Relaxed structures: P-3m1 HfSe2(0001) on P-3m1 La2O3(0001)

1 cell of HfSe2(0001) on 1 of La2O3(0001), with [1-210] along [11-20]; the film is strained by +4.5% and +4.5% in the plane and −3.1% along its normal. The learned potential PET-MAD placed the film on the substrate, for up to three pairs of terminations. DFT then relaxed up to 6 Å on each side of the interface, with the rest of the substrate held and the rest of the film rigid, and the same atoms of each slab alone.

The interface (4 Hf, 6 La, 9 O and 8 Se atoms), relaxed in r2SCAN+rVV10:
27
Lattice="3.9241 0 0 -1.9621 3.3984 0 0 0 53.76" pbc="T T F"
O -0.001 2.262 6.746
La 1.959 1.127 7.374
O 0.003 0.007 8.909
La -0.003 2.263 10.403
O 1.964 1.134 11.077
O 0 2.266 12.843
La 1.962 1.133 13.501
O 0 0 14.991
La 0 2.266 16.482
O 1.962 1.133 17.14
O -0.001 2.266 18.922
La 1.962 1.134 19.582
O 3.921 0.002 21.058
La -0.001 2.269 22.557
O 1.96 1.136 23.17
Se -0.008 2.292 25.993
Hf 1.954 1.159 27.467
Se -0.009 0.026 28.948
Se -0.01 2.301 32.042
Hf 1.951 1.169 33.516
Se -0.01 0.036 34.99
Se -0.01 2.301 38.041
Hf 1.951 1.169 39.515
Se -0.01 0.036 40.989
Se -0.011 2.295 44.088
Hf 1.956 1.156 45.56
Se -0.008 0.031 47.031

The strained slab of P-3m1 HfSe2(0001) alone (4 Hf and 8 Se atoms), relaxed in r2SCAN+rVV10:
12
Lattice="3.9241 0 0 -1.9621 3.3984 0 0 0 34.56" pbc="T T F"
Se -0.008 2.307 6.735
Hf 1.953 1.174 8.219
Se -0.008 0.043 9.703
Se -0.007 2.307 12.804
Hf 1.954 1.174 14.279
Se -0.007 0.041 15.752
Se -0.007 2.307 18.803
Hf 1.954 1.174 20.277
Se -0.007 0.041 21.751
Se -0.008 2.3 24.85
Hf 1.958 1.162 26.322
Se -0.005 0.037 27.793
